Relaxed crystal structures

Ca2InN (Cmcm), relaxed in LDA:
{"group": "Cmcm", "cell": {"a": 3.399, "b": 19.733, "c": 4.871}, "sites": [["Ca", "4c", 0, 0.1202, 0.25], ["Ca", "4c", 0, 0.2821, 0.25], ["In", "4c", 0, 0.4607, 0.25], ["N", "4c", 0, 0.6991, 0.25]]}

Ti3NbIn2N2 (P3m1), relaxed in LDA:
{"group": "P3m1", "cell": {"a": 3.056, "c": 13.797}, "sites": [["Ti", "1a", 0, 0, 0], ["Ti", "1a", 0, 0, 0.3389], ["Ti", "1b", "1/3", "2/3", 0.493], ["Nb", "1b", "1/3", "2/3", 0.8356], ["In", "1a", 0, 0, 0.6619], ["In", "1b", "1/3", "2/3", 0.1695], ["N", "1c", "2/3", "1/3", 0.4157], ["N", "1c", "2/3", "1/3", 0.9259]]}
